Relaxed structures from a DFT study of InMe3 adsorbed on bare θ-TaN(0001), ending in Ta

They can include metastable forms and reference structures, such as a clean host or a free molecule. Learned potentials proposed many of the starting structures, and made any amorphous part.

A slab (C3H9InN36Ta48), relaxed in r2SCAN+rVV10 with the first 36 atoms held:
97
Lattice="10.1499 0 0 -5.0749 8.79 0 0 0 30" pbc="T T F"
Ta 0 0 5
Ta 5.075 0 5
Ta 2.537 1.465 5
Ta 7.612 1.465 5
Ta 0 2.93 5
Ta 5.075 2.93 5
Ta -2.537 4.395 5
Ta 2.537 4.395 5
Ta 0 5.86 5
Ta 5.075 5.86 5
Ta -2.537 7.325 5
Ta 2.537 7.325 5
N 3.383 0 6.44
N 8.458 0 6.44
N 0.846 1.465 6.44
N 5.921 1.465 6.44
N -1.692 2.93 6.44
N 3.383 2.93 6.44
N 0.846 4.395 6.44
N 5.921 4.395 6.44
N -1.692 5.86 6.44
N 3.383 5.86 6.44
N -4.229 7.325 6.44
N 0.846 7.325 6.44
Ta 0 0 7.88
Ta 5.075 0 7.88
Ta 2.537 1.465 7.88
Ta 7.612 1.465 7.88
Ta 0 2.93 7.88
Ta 5.075 2.93 7.88
Ta -2.537 4.395 7.88
Ta 2.537 4.395 7.88
Ta 0 5.86 7.88
Ta 5.075 5.86 7.88
Ta -2.537 7.325 7.88
Ta 2.537 7.325 7.88
N 3.382 -0.001 9.324
N 0.845 1.464 9.321
N 5.921 1.465 9.32
N 3.382 2.931 9.322
N 8.457 2.929 9.322
N 0.844 4.396 9.322
N 5.921 4.393 9.32
N -1.691 5.858 9.322
N 3.382 5.859 9.324
N -4.229 7.325 9.322
N 0.845 7.324 9.324
N 3.384 8.789 9.321
Ta -0.001 0 10.769
Ta 2.538 1.466 10.769
Ta 7.614 1.465 10.767
Ta -0.001 2.931 10.766
Ta 5.077 2.931 10.768
Ta 2.538 4.395 10.77
Ta 7.612 4.392 10.767
Ta -0.003 5.858 10.773
Ta 5.073 5.859 10.766
Ta -2.537 7.326 10.77
Ta 2.538 7.326 10.77
Ta 0 8.789 10.769
N 3.379 0.003 12.192
N 0.837 1.464 12.174
N 5.927 1.471 12.174
N 3.384 2.94 12.181
N 8.456 2.925 12.196
N 0.841 4.402 12.185
N 5.918 4.387 12.18
N -1.689 5.85 12.181
N 3.38 5.859 12.19
N 0.852 7.317 12.184
N 5.914 7.319 12.178
N 3.391 8.785 12.187
Ta 5.096 0.047 13.631
Ta 7.601 1.421 13.645
Ta 2.497 1.503 13.636
Ta 0.012 2.917 13.639
Ta -2.545 4.41 13.646
Ta 5.118 5.827 13.64
Ta -2.531 7.284 13.639
Ta 5.034 2.928 13.653
Ta 2.49 4.419 13.66
Ta 0.025 5.901 13.668
Ta 2.54 7.321 13.653
Ta -5.047 8.752 13.654
C 8.456 2.907 15.267
C 1.718 5.871 15.383
H 7.944 2.018 15.732
H -0.681 2.891 15.752
H 7.941 3.781 15.753
H 0.684 5.889 15.821
H 2.227 6.756 15.837
H 2.207 4.989 15.86
In 3.379 0.022 15.972
C 3.324 0.003 18.117
H 2.939 0.957 18.475
H -2.402 7.988 18.453
H -0.746 8.639 18.507

A slab (C3H9InN36Ta48), relaxed in r2SCAN+rVV10 with the first 36 atoms held:
97
Lattice="10.1499 0 0 -5.0749 8.79 0 0 0 30" pbc="T T F"
Ta 0 0 5
Ta 5.075 0 5
Ta 2.537 1.465 5
Ta 7.612 1.465 5
Ta 0 2.93 5
Ta 5.075 2.93 5
Ta -2.537 4.395 5
Ta 2.537 4.395 5
Ta 0 5.86 5
Ta 5.075 5.86 5
Ta -2.537 7.325 5
Ta 2.537 7.325 5
N 3.383 0 6.44
N 8.458 0 6.44
N 0.846 1.465 6.44
N 5.921 1.465 6.44
N -1.692 2.93 6.44
N 3.383 2.93 6.44
N 0.846 4.395 6.44
N 5.921 4.395 6.44
N -1.692 5.86 6.44
N 3.383 5.86 6.44
N -4.229 7.325 6.44
N 0.846 7.325 6.44
Ta 0 0 7.88
Ta 5.075 0 7.88
Ta 2.537 1.465 7.88
Ta 7.612 1.465 7.88
Ta 0 2.93 7.88
Ta 5.075 2.93 7.88
Ta -2.537 4.395 7.88
Ta 2.537 4.395 7.88
Ta 0 5.86 7.88
Ta 5.075 5.86 7.88
Ta -2.537 7.325 7.88
Ta 2.537 7.325 7.88
N 8.456 0 9.321
N 0.845 1.465 9.32
N 5.919 1.464 9.323
N 3.384 2.93 9.321
N 8.456 2.93 9.326
N 0.847 4.395 9.32
N 5.921 4.394 9.325
N -1.692 5.857 9.325
N 3.384 5.86 9.322
N 0.846 7.323 9.32
N 5.92 7.324 9.32
N -1.693 8.789 9.321
Ta 5.075 0.001 10.767
Ta 10.147 0.001 10.764
Ta 2.537 1.465 10.765
Ta 7.611 1.464 10.771
Ta -0.002 2.929 10.768
Ta 5.072 2.929 10.771
Ta -2.536 4.397 10.78
Ta 2.541 4.396 10.767
Ta 0.002 5.858 10.769
Ta 5.076 5.859 10.768
Ta -2.538 7.323 10.768
Ta 2.539 7.326 10.766
N 3.382 0.005 12.175
N 8.459 0.003 12.183
N 0.845 1.471 12.179
N 5.915 1.457 12.186
N 3.382 2.926 12.184
N 8.455 2.922 12.191
N 0.86 4.386 12.171
N 5.914 4.385 12.188
N -1.698 5.848 12.205
N 3.391 5.863 12.202
N 0.85 7.328 12.172
N 5.91 7.337 12.169
Ta 0.006 0.055 13.636
Ta 2.549 1.473 13.644
Ta 5.112 2.891 13.649
Ta 2.558 4.381 13.646
Ta 0.015 5.839 13.622
Ta 5.109 5.888 13.648
Ta -2.583 7.345 13.628
Ta 2.523 7.362 13.644
Ta 7.588 1.479 13.653
Ta 0.035 2.959 13.652
Ta 7.569 4.345 13.688
Ta -0.03 8.72 13.657
C 3.398 5.889 15.267
C 6.724 2.838 15.387
H 4.416 5.923 15.747
H 2.88 6.78 15.726
H 5.706 2.862 15.848
H 7.237 3.757 15.804
H 2.898 5.016 15.765
H 7.25 1.99 15.879
In -1.543 6.069 15.979
C -1.676 5.997 18.121
H -2.017 5.012 18.44
H -2.383 6.753 18.461
H -0.697 6.199 18.552

A slab (C3H9InN36Ta48), relaxed in r2SCAN+rVV10 with the first 36 atoms held:
97
Lattice="10.1499 0 0 -5.0749 8.79 0 0 0 30" pbc="T T F"
Ta 0 0 5
Ta 5.075 0 5
Ta 2.537 1.465 5
Ta 7.612 1.465 5
Ta 0 2.93 5
Ta 5.075 2.93 5
Ta -2.537 4.395 5
Ta 2.537 4.395 5
Ta 0 5.86 5
Ta 5.075 5.86 5
Ta -2.537 7.325 5
Ta 2.537 7.325 5
N 3.383 0 6.44
N 8.458 0 6.44
N 0.846 1.465 6.44
N 5.921 1.465 6.44
N -1.692 2.93 6.44
N 3.383 2.93 6.44
N 0.846 4.395 6.44
N 5.921 4.395 6.44
N -1.692 5.86 6.44
N 3.383 5.86 6.44
N -4.229 7.325 6.44
N 0.846 7.325 6.44
Ta 0 0 7.88
Ta 5.075 0 7.88
Ta 2.537 1.465 7.88
Ta 7.612 1.465 7.88
Ta 0 2.93 7.88
Ta 5.075 2.93 7.88
Ta -2.537 4.395 7.88
Ta 2.537 4.395 7.88
Ta 0 5.86 7.88
Ta 5.075 5.86 7.88
Ta -2.537 7.325 7.88
Ta 2.537 7.325 7.88
N 0.846 1.464 9.321
N 5.919 1.463 9.323
N 3.382 2.928 9.322
N 8.457 2.93 9.322
N 0.844 4.396 9.323
N 5.921 4.395 9.322
N -1.692 5.862 9.328
N 3.384 5.86 9.324
N -4.227 7.324 9.325
N 0.844 7.324 9.323
N -1.693 8.786 9.328
N 3.384 8.788 9.324
Ta 2.537 1.464 10.765
Ta 7.612 1.462 10.766
Ta -0.002 2.932 10.764
Ta 5.073 2.927 10.763
Ta -2.538 4.395 10.765
Ta 2.537 4.396 10.766
Ta -0.002 5.861 10.771
Ta 5.077 5.86 10.769
Ta -2.537 7.324 10.783
Ta 2.539 7.324 10.767
Ta -5.073 8.789 10.768
Ta -0.002 8.789 10.77
N 8.458 0.003 12.186
N 0.846 1.471 12.173
N 5.921 1.47 12.184
N 3.383 2.933 12.181
N 8.458 2.923 12.183
N 0.845 4.389 12.184
N 5.921 4.386 12.176
N -1.691 5.858 12.213
N 3.382 5.854 12.188
N -4.226 7.325 12.194
N 0.833 7.323 12.184
N -1.692 8.788 12.215
Ta -0.004 0.007 13.636
Ta 2.521 1.506 13.639
Ta 7.599 1.468 13.649
Ta 0.02 2.89 13.636
Ta 5.093 2.968 13.633
Ta 2.524 4.385 13.649
Ta 7.595 4.354 13.639
Ta 5.071 5.855 13.639
Ta 2.488 7.324 13.635
Ta 5.11 0.012 13.651
Ta 0.034 5.845 13.652
Ta -2.537 7.324 13.693
C 3.422 0.147 15.289
C -1.654 5.71 15.291
H 4.469 0.151 15.718
H 2.991 1.12 15.681
H -2.086 4.741 15.686
H -0.606 5.706 15.721
H -2.193 6.44 15.915
H -2.194 8.211 15.918
In 4.109 7.34 15.993
C 4.16 7.348 18.142
H 4.756 6.509 18.498
H 3.145 7.259 18.527
H 4.598 8.283 18.492

A slab (C3H9InN36Ta48), relaxed in r2SCAN+rVV10 with the first 36 atoms held:
97
Lattice="10.1499 0 0 -5.0749 8.79 0 0 0 30" pbc="T T F"
Ta 0 0 5
Ta 5.075 0 5
Ta 2.537 1.465 5
Ta 7.612 1.465 5
Ta 0 2.93 5
Ta 5.075 2.93 5
Ta -2.537 4.395 5
Ta 2.537 4.395 5
Ta 0 5.86 5
Ta 5.075 5.86 5
Ta -2.537 7.325 5
Ta 2.537 7.325 5
N 3.383 0 6.44
N 8.458 0 6.44
N 0.846 1.465 6.44
N 5.921 1.465 6.44
N -1.692 2.93 6.44
N 3.383 2.93 6.44
N 0.846 4.395 6.44
N 5.921 4.395 6.44
N -1.692 5.86 6.44
N 3.383 5.86 6.44
N -4.229 7.325 6.44
N 0.846 7.325 6.44
Ta 0 0 7.88
Ta 5.075 0 7.88
Ta 2.537 1.465 7.88
Ta 7.612 1.465 7.88
Ta 0 2.93 7.88
Ta 5.075 2.93 7.88
Ta -2.537 4.395 7.88
Ta 2.537 4.395 7.88
Ta 0 5.86 7.88
Ta 5.075 5.86 7.88
Ta -2.537 7.325 7.88
Ta 2.537 7.325 7.88
N 8.455 0.001 9.325
N 0.843 1.465 9.322
N 5.921 1.464 9.327
N 3.384 2.93 9.321
N 8.455 2.93 9.331
N 0.847 4.394 9.322
N 5.922 4.396 9.328
N -1.692 5.856 9.326
N 3.385 5.862 9.328
N 0.847 7.322 9.325
N 5.918 7.324 9.324
N -1.692 8.788 9.323
Ta 10.146 0.002 10.765
Ta 2.535 1.463 10.758
Ta 7.608 1.464 10.778
Ta 0.001 2.93 10.765
Ta 5.075 2.931 10.766
Ta -2.538 4.396 10.78
Ta 2.54 4.396 10.763
Ta 0.002 5.854 10.767
Ta 5.075 5.862 10.773
Ta -2.54 7.322 10.764
Ta 2.537 7.325 10.77
Ta 0 8.787 10.765
N 3.389 0.013 12.178
N 8.456 0.002 12.193
N 0.847 1.468 12.176
N 5.912 1.46 12.192
N 3.372 2.921 12.172
N 8.462 2.92 12.214
N 0.857 4.397 12.179
N 5.914 4.394 12.195
N -1.682 5.85 12.194
N 3.388 5.86 12.209
N 0.841 7.314 12.192
N 5.908 7.34 12.191
Ta 0.007 0.026 13.629
Ta 2.553 1.478 13.639
Ta 5.036 2.898 13.618
Ta 2.547 4.383 13.641
Ta 0.004 5.876 13.637
Ta -2.534 7.344 13.609
Ta -0.014 8.757 13.647
Ta 7.631 1.428 13.675
Ta 0.044 2.941 13.662
Ta 7.61 4.382 13.674
Ta 5.098 5.862 13.674
Ta 2.533 7.348 13.654
H 6.613 2.856 14.611
C -1.448 2.93 15.176
C 3.352 5.864 15.275
H -0.397 2.994 15.624
H 4.387 5.882 15.737
H 2.881 4.977 15.774
H 2.854 6.755 15.752
In -3.006 6.109 16.033
H 8.12 2.779 16.085
C -3.056 5.95 18.176
H -2.389 5.149 18.493
H 6.081 5.729 18.512
H -2.725 6.889 18.619

A slab (C3H9InN36Ta48), relaxed in r2SCAN+rVV10 with the first 36 atoms held:
97
Lattice="10.1499 0 0 -5.0749 8.79 0 0 0 30" pbc="T T F"
Ta 0 0 5
Ta 5.075 0 5
Ta 2.537 1.465 5
Ta 7.612 1.465 5
Ta 0 2.93 5
Ta 5.075 2.93 5
Ta -2.537 4.395 5
Ta 2.537 4.395 5
Ta 0 5.86 5
Ta 5.075 5.86 5
Ta -2.537 7.325 5
Ta 2.537 7.325 5
N 3.383 0 6.44
N 8.458 0 6.44
N 0.846 1.465 6.44
N 5.921 1.465 6.44
N -1.692 2.93 6.44
N 3.383 2.93 6.44
N 0.846 4.395 6.44
N 5.921 4.395 6.44
N -1.692 5.86 6.44
N 3.383 5.86 6.44
N -4.229 7.325 6.44
N 0.846 7.325 6.44
Ta 0 0 7.88
Ta 5.075 0 7.88
Ta 2.537 1.465 7.88
Ta 7.612 1.465 7.88
Ta 0 2.93 7.88
Ta 5.075 2.93 7.88
Ta -2.537 4.395 7.88
Ta 2.537 4.395 7.88
Ta 0 5.86 7.88
Ta 5.075 5.86 7.88
Ta -2.537 7.325 7.88
Ta 2.537 7.325 7.88
N 8.458 -0.001 9.322
N 0.845 1.464 9.321
N 5.92 1.464 9.321
N -1.693 2.932 9.324
N 3.383 2.929 9.322
N 0.845 4.394 9.322
N 5.923 4.394 9.324
N -1.695 5.859 9.327
N 3.383 5.859 9.321
N -4.227 7.324 9.324
N 0.845 7.324 9.322
N -1.694 8.787 9.323
Ta 0.002 0 10.768
Ta 2.537 1.463 10.766
Ta 7.611 1.466 10.767
Ta -0.001 2.933 10.767
Ta 5.077 2.929 10.767
Ta 2.538 4.395 10.765
Ta 7.611 4.395 10.78
Ta -0.003 5.86 10.77
Ta 5.078 5.86 10.769
Ta -2.539 7.323 10.78
Ta 2.537 7.325 10.765
Ta -0.001 8.787 10.766
N 8.458 0 12.17
N 0.844 1.468 12.173
N 5.919 1.459 12.173
N 3.384 2.926 12.17
N 8.456 2.931 12.185
N 0.846 4.396 12.175
N 5.924 4.391 12.186
N -1.699 5.858 12.202
N 3.383 5.859 12.171
N -4.226 7.327 12.187
N 0.845 7.322 12.174
N -1.695 8.786 12.184
Ta 5.081 0.013 13.633
Ta 10.128 0.004 13.641
Ta 7.622 1.441 13.638
Ta 2.545 1.482 13.637
Ta 0.01 2.91 13.636
Ta 5.055 2.925 13.639
Ta 2.542 4.394 13.643
Ta 0.013 5.857 13.631
Ta 5.045 5.859 13.63
Ta 2.538 7.321 13.643
Ta 7.614 4.372 13.706
Ta -2.537 7.346 13.704
H 6.732 4.324 15.83
H -1.574 4.339 15.9
H -3.421 7.393 15.856
H -1.582 7.357 15.912
C 7.637 4.159 16.463
C -2.513 7.536 16.487
H 7.624 3.136 16.834
H -2.507 8.554 16.871
In -2.597 5.839 17.846
C -2.696 5.814 19.994
H 7.064 4.862 20.35
H -1.69 5.953 20.394
H -3.325 6.627 20.353

A slab (C3H9InN36Ta48), relaxed in r2SCAN+rVV10 with the first 36 atoms held:
97
Lattice="10.1499 0 0 -5.0749 8.79 0 0 0 30" pbc="T T F"
Ta 0 0 5
Ta 5.075 0 5
Ta 2.537 1.465 5
Ta 7.612 1.465 5
Ta 0 2.93 5
Ta 5.075 2.93 5
Ta -2.537 4.395 5
Ta 2.537 4.395 5
Ta 0 5.86 5
Ta 5.075 5.86 5
Ta -2.537 7.325 5
Ta 2.537 7.325 5
N 3.383 0 6.44
N 8.458 0 6.44
N 0.846 1.465 6.44
N 5.921 1.465 6.44
N -1.692 2.93 6.44
N 3.383 2.93 6.44
N 0.846 4.395 6.44
N 5.921 4.395 6.44
N -1.692 5.86 6.44
N 3.383 5.86 6.44
N -4.229 7.325 6.44
N 0.846 7.325 6.44
Ta 0 0 7.88
Ta 5.075 0 7.88
Ta 2.537 1.465 7.88
Ta 7.612 1.465 7.88
Ta 0 2.93 7.88
Ta 5.075 2.93 7.88
Ta -2.537 4.395 7.88
Ta 2.537 4.395 7.88
Ta 0 5.86 7.88
Ta 5.075 5.86 7.88
Ta -2.537 7.325 7.88
Ta 2.537 7.325 7.88
N 8.459 0.001 9.323
N 0.846 1.464 9.326
N 5.919 1.466 9.322
N 3.38 2.929 9.324
N 8.456 2.93 9.322
N 0.847 4.394 9.325
N 5.92 4.396 9.326
N -1.693 5.86 9.323
N 3.385 5.858 9.323
N -4.228 7.323 9.328
N 0.846 7.324 9.325
N -1.694 8.789 9.325
Ta 10.148 0 10.769
Ta 2.534 1.462 10.771
Ta 7.608 1.468 10.764
Ta -0.001 2.929 10.766
Ta 5.072 2.931 10.765
Ta 2.539 4.393 10.769
Ta 7.61 4.396 10.766
Ta 0.004 5.858 10.768
Ta 5.077 5.857 10.775
Ta -2.538 7.322 10.772
Ta 2.539 7.326 10.765
Ta 0 8.789 10.767
N 3.381 0 12.18
N 8.456 0.01 12.17
N 0.835 1.467 12.189
N 5.921 1.47 12.18
N 3.373 2.93 12.193
N 8.449 2.924 12.185
N 0.848 4.386 12.187
N 5.92 4.392 12.206
N -1.692 5.852 12.175
N 3.39 5.854 12.181
N -4.221 7.324 12.211
N 0.853 7.324 12.196
Ta 5.059 0.031 13.634
Ta 7.619 1.435 13.646
Ta -0.045 2.924 13.645
Ta 5.061 2.91 13.638
Ta -2.498 4.376 13.638
Ta -0.036 5.851 13.633
Ta 2.579 7.317 13.617
Ta 0.008 0.006 13.658
Ta 2.558 1.506 13.652
Ta 2.515 4.429 13.653
Ta 5.062 5.867 13.674
Ta -2.478 7.353 13.667
H 1.657 2.946 14.683
C -4.09 7.551 15.124
C 5.919 4.337 15.272
H 5.458 3.432 15.748
H 6.944 4.383 15.738
H 5.372 5.186 15.761
H -3.251 7.177 15.754
H 5.413 8.07 15.855
In 0.872 7.299 15.964
C 0.882 7.376 18.108
H 0.493 8.339 18.436
H 0.261 6.575 18.505
H 1.904 7.255 18.466

A slab (C3H9InN36Ta48), relaxed in r2SCAN+rVV10 with the first 36 atoms held:
97
Lattice="10.1499 0 0 -5.0749 8.79 0 0 0 30" pbc="T T F"
Ta 0 0 5
Ta 5.075 0 5
Ta 2.537 1.465 5
Ta 7.612 1.465 5
Ta 0 2.93 5
Ta 5.075 2.93 5
Ta -2.537 4.395 5
Ta 2.537 4.395 5
Ta 0 5.86 5
Ta 5.075 5.86 5
Ta -2.537 7.325 5
Ta 2.537 7.325 5
N 3.383 0 6.44
N 8.458 0 6.44
N 0.846 1.465 6.44
N 5.921 1.465 6.44
N -1.692 2.93 6.44
N 3.383 2.93 6.44
N 0.846 4.395 6.44
N 5.921 4.395 6.44
N -1.692 5.86 6.44
N 3.383 5.86 6.44
N -4.229 7.325 6.44
N 0.846 7.325 6.44
Ta 0 0 7.88
Ta 5.075 0 7.88
Ta 2.537 1.465 7.88
Ta 7.612 1.465 7.88
Ta 0 2.93 7.88
Ta 5.075 2.93 7.88
Ta -2.537 4.395 7.88
Ta 2.537 4.395 7.88
Ta 0 5.86 7.88
Ta 5.075 5.86 7.88
Ta -2.537 7.325 7.88
Ta 2.537 7.325 7.88
N 8.456 0.002 9.328
N 0.843 1.466 9.325
N 5.923 1.463 9.323
N 3.383 2.929 9.323
N 8.457 2.928 9.33
N 0.844 4.393 9.324
N 5.923 4.395 9.322
N -1.692 5.858 9.326
N 3.384 5.86 9.322
N -4.23 7.327 9.322
N 0.845 7.323 9.323
N -1.692 8.789 9.324
Ta 10.147 0.003 10.77
Ta 2.537 1.464 10.767
Ta 7.61 1.463 10.779
Ta -0.001 2.928 10.773
Ta 5.075 2.929 10.762
Ta 2.54 4.394 10.763
Ta 7.61 4.395 10.773
Ta -0.001 5.856 10.767
Ta 5.075 5.863 10.763
Ta -2.537 7.325 10.766
Ta 2.538 7.325 10.765
Ta 0 8.787 10.764
N 3.381 0.003 12.19
N 0.848 1.464 12.188
N 5.916 1.454 12.178
N 3.381 2.92 12.19
N 8.454 2.926 12.218
N 0.845 4.395 12.176
N 5.917 4.396 12.175
N -1.687 5.868 12.19
N 3.386 5.859 12.18
N -4.231 7.334 12.182
N 0.846 7.322 12.187
N 3.38 8.788 12.212
Ta 5.06 0.017 13.635
Ta 5.089 2.901 13.611
Ta 2.517 4.4 13.631
Ta 5.09 5.843 13.631
Ta 0.036 5.889 13.637
Ta 2.526 7.294 13.644
Ta -2.569 7.351 13.643
Ta 2.515 1.459 13.653
Ta 7.607 1.462 13.688
Ta 0.035 2.95 13.674
Ta -2.526 4.407 13.662
Ta -5.039 8.763 13.65
H -1.683 5.92 14.739
C -1.601 3.022 15.116
C 3.37 8.705 15.285
H -0.555 2.955 15.591
H 2.914 7.79 15.745
H 4.397 8.754 15.75
H 7.904 0.746 15.793
H 7.947 3.072 16.025
In 4.201 4.276 15.98
C 4.196 4.306 18.128
H 4.937 3.6 18.503
H 3.21 4.021 18.492
H 4.441 5.307 18.483

The free adsorbate (C3H9In), relaxed in r2SCAN+rVV10:
13
C3H9In
In 0.002 -0.011 0.017
C -0.152 -0.018 2.18
H 0.814 0.253 2.612
H -0.436 -0.997 2.564
H -0.88 0.722 2.516
C 0.097 1.873 -1.054
H 0.25 2.715 -0.381
H -0.838 2.031 -1.596
H 0.902 1.855 -1.79
C 0.058 -1.865 -1.108
H 0.897 -1.861 -1.805
H 0.142 -2.734 -0.456
H -0.856 -1.962 -1.698

A slab (C3H9InN36Ta48), relaxed in rev-vdW-DF2 with the first 36 atoms held:
97
Lattice="10.1844 0 0 -5.0922 8.8199 0 0 0 30.102" pbc="T T F"
Ta 0 0 5.017
Ta 5.092 0 5.017
Ta 2.546 1.47 5.017
Ta 7.638 1.47 5.017
Ta 0 2.94 5.017
Ta 5.092 2.94 5.017
Ta -2.546 4.41 5.017
Ta 2.546 4.41 5.017
Ta 0 5.88 5.017
Ta 5.092 5.88 5.017
Ta -2.546 7.35 5.017
Ta 2.546 7.35 5.017
N 3.394 0 6.462
N 8.487 0 6.462
N 0.849 1.47 6.462
N 5.941 1.47 6.462
N -1.698 2.94 6.462
N 3.395 2.94 6.462
N 0.849 4.41 6.462
N 5.941 4.41 6.462
N -1.698 5.88 6.462
N 3.394 5.88 6.462
N -4.243 7.35 6.462
N 0.849 7.35 6.462
Ta 0 0 7.907
Ta 5.092 0 7.907
Ta 2.546 1.47 7.907
Ta 7.638 1.47 7.907
Ta 0 2.94 7.907
Ta 5.092 2.94 7.907
Ta -2.546 4.41 7.907
Ta 2.546 4.41 7.907
Ta 0 5.88 7.907
Ta 5.092 5.88 7.907
Ta -2.546 7.35 7.907
Ta 2.546 7.35 7.907
N 8.487 -0.001 9.354
N 0.848 1.469 9.353
N 5.941 1.47 9.353
N -1.699 2.942 9.355
N 3.395 2.94 9.354
N 0.848 4.41 9.354
N 5.943 4.41 9.355
N -1.7 5.879 9.358
N 3.394 5.88 9.353
N -4.241 7.349 9.355
N 0.848 7.349 9.354
N -1.699 8.817 9.355
Ta 0.002 0 10.804
Ta 2.546 1.469 10.803
Ta 7.638 1.472 10.804
Ta -0.001 2.942 10.803
Ta 5.094 2.94 10.804
Ta -2.547 4.411 10.814
Ta 2.546 4.41 10.802
Ta -0.003 5.88 10.806
Ta 5.095 5.88 10.805
Ta -2.547 7.348 10.814
Ta 2.546 7.35 10.802
Ta -0.001 8.818 10.803
N 8.486 0 12.213
N 0.847 1.472 12.215
N 5.94 1.467 12.216
N -1.7 2.943 12.226
N 3.395 2.937 12.213
N 0.848 4.41 12.216
N 5.946 4.407 12.227
N -1.706 5.879 12.242
N 3.393 5.879 12.213
N 0.848 7.348 12.216
N -4.238 7.351 12.228
N -1.7 8.815 12.225
Ta 5.098 0.01 13.677
Ta 10.167 0.003 13.683
Ta 2.552 1.484 13.681
Ta 7.646 1.452 13.682
Ta 0.007 2.924 13.678
Ta 5.075 2.937 13.682
Ta 2.548 4.41 13.686
Ta 7.638 4.392 13.741
Ta 0.01 5.877 13.674
Ta 5.068 5.879 13.673
Ta 2.546 7.346 13.686
Ta -2.547 7.367 13.738
H 6.748 4.365 15.907
H -3.429 7.415 15.937
H -1.586 4.359 15.998
H -1.584 7.372 16.003
C 7.647 4.179 16.551
C -2.521 7.564 16.575
H 7.617 3.148 16.922
H -2.512 8.591 16.959
In -2.622 5.865 17.957
C -2.777 5.826 20.119
H 6.344 5.774 20.389
H -2.266 4.942 20.518
H -2.344 6.736 20.549

A slab (C3H9InN36Ta48), relaxed in vdW-DF2 with the first 36 atoms held:
97
Lattice="10.427 0 0 -5.2135 9.03 0 0 0 30.819" pbc="T T F"
Ta 0 0 5.137
Ta 5.214 0 5.137
Ta 2.606 1.505 5.137
Ta 7.82 1.505 5.137
Ta 0 3.01 5.137
Ta 5.214 3.01 5.137
Ta -2.606 4.515 5.137
Ta 2.606 4.515 5.137
Ta 0 6.02 5.137
Ta 5.213 6.02 5.137
Ta -2.606 7.525 5.137
Ta 2.606 7.525 5.137
N 3.475 0 6.616
N 8.689 0 6.616
N 0.869 1.505 6.616
N 6.083 1.505 6.616
N -1.738 3.01 6.616
N 3.475 3.01 6.616
N 0.869 4.515 6.616
N 6.083 4.515 6.616
N -1.738 6.02 6.616
N 3.475 6.02 6.616
N -4.345 7.525 6.616
N 0.869 7.525 6.616
Ta 0 0 8.095
Ta 5.214 0 8.095
Ta 2.606 1.505 8.095
Ta 7.82 1.505 8.095
Ta 0 3.01 8.095
Ta 5.214 3.01 8.095
Ta -2.606 4.515 8.095
Ta 2.606 4.515 8.095
Ta 0 6.02 8.095
Ta 5.213 6.02 8.095
Ta -2.606 7.525 8.095
Ta 2.606 7.525 8.095
N 8.689 0.001 9.577
N 0.867 1.505 9.577
N 6.083 1.505 9.576
N -1.739 3.01 9.579
N 3.476 3.009 9.576
N 0.867 4.513 9.576
N 6.084 4.515 9.578
N -1.74 6.018 9.578
N 3.476 6.02 9.577
N -4.345 7.525 9.58
N 0.869 7.524 9.576
N -1.739 9.029 9.577
Ta -0.001 0.001 11.067
Ta 2.607 1.505 11.06
Ta 7.821 1.507 11.064
Ta -0.002 3.011 11.064
Ta 5.218 3.011 11.061
Ta -2.607 4.515 11.069
Ta 2.607 4.513 11.06
Ta -0.003 6.017 11.061
Ta 5.213 6.023 11.067
Ta -2.609 7.526 11.067
Ta 2.606 7.525 11.06
Ta 0.001 9.029 11.06
N 3.482 0.005 12.502
N 8.685 0.001 12.506
N 0.869 1.508 12.506
N 6.082 1.501 12.503
N 3.476 3.005 12.499
N 8.686 3.013 12.538
N 0.871 4.511 12.502
N 6.081 4.514 12.51
N -1.738 6.02 12.51
N 3.466 6.016 12.502
N 0.871 7.521 12.499
N 6.081 7.523 12.525
Ta 5.216 0.007 14.019
Ta 2.594 1.5 14.018
Ta 7.805 1.48 14.024
Ta 0.03 3.006 14.025
Ta 5.175 3.001 14.01
Ta 2.595 4.512 14.018
Ta 7.8 4.547 14.038
Ta 0.028 6.047 14.009
Ta 5.196 5.982 14.03
Ta -2.565 7.517 14.027
Ta 2.615 7.532 14.018
Ta 5.212 9.028 14.018
C 8.694 2.995 15.732
H 8.186 2.122 16.207
H -0.72 2.997 16.202
H 8.188 3.875 16.199
In -3.968 6.872 16.575
H 4.066 5.513 17.344
H -1.584 8.236 17.354
C 4.868 5.98 17.908
C -2.404 7.796 17.915
H 5.363 5.246 18.545
H 4.477 6.798 18.514
H -2.911 8.56 18.505
H -2.036 7.004 18.568
